Relaxed crystal structures

Ca2NCl (R-3m), relaxed in r2SCAN:
{"group": "R-3m", "cell": {"a": 3.647, "c": 19.725}, "sites": [["N", "3a", 0, 0, 0], ["Cl", "3b", 0, 0, 0.5], ["Ca", "6c", 0, 0, 0.2713]]}

Ca3(CN2)S2 (P-3m1), relaxed in r2SCAN:
{"group": "P-3m1", "cell": {"a": 3.904, "c": 11.491}, "sites": [["Ca", "1a", 0, 0, 0], ["S", "2d", "1/3", "2/3", 0.1461], ["Ca", "2d", "2/3", "1/3", 0.2929], ["N", "2c", 0, 0, 0.3928], ["C", "1b", 0, 0, 0.5]]}

Ca3O2(CN2) (P-3m1), relaxed in r2SCAN:
{"group": "P-3m1", "cell": {"a": 3.487, "c": 10.524}, "sites": [["Ca", "1a", 0, 0, 0], ["O", "2d", "1/3", "2/3", 0.1295], ["Ca", "2d", "2/3", "1/3", 0.2595], ["N", "2c", 0, 0, 0.3837], ["C", "1b", 0, 0, 0.5]]}

Ca3(CN2)S2 (P63/mmc), relaxed in r2SCAN:
{"group": "P6_3/mmc", "cell": {"a": 3.902, "c": 23.008}, "sites": [["Ca", "2a", 0, 0, 0], ["S", "4f", "1/3", "2/3", 0.073], ["Ca", "4f", "2/3", "1/3", 0.1463], ["N", "4e", 0, 0, 0.1965], ["C", "2b", 0, 0, 0.25]]}

Ca3(CN2)S2 (C2/m), relaxed in r2SCAN:
{"group": "C2/m", "cell": {"a": 13.445, "b": 3.935, "c": 5.892, "beta": 105.34}, "sites": [["C", "2a", 0, 0, 0], ["Ca", "2c", 0, 0, 0.5], ["N", "4i", 0.0754, 0, 0.171], ["Ca", "4i", 0.6863, 0, 0.2114], ["S", "4i", 0.6556, 0, 0.6939]]}

Ca3(CN2)S2 (C2/m), relaxed in r2SCAN:
{"group": "C2/m", "cell": {"a": 17.573, "b": 3.926, "c": 8.747, "beta": 93.57}, "sites": [["Ca", "2a", 0, 0, 0], ["Ca", "2c", 0, 0, 0.5], ["Ca", "4i", 0.3555, 0, 0.2163], ["Ca", "4i", 0.681, 0, 0.3397], ["C", "4i", 0.1759, 0, 0.0669], ["N", "4i", 0.1332, 0, 0.9502], ["N", "4i", 0.2172, 0, 0.1849], ["S", "4i", 0.5184, 0, 0.2515], ["S", "4i", 0.8416, 0, 0.4403]]}
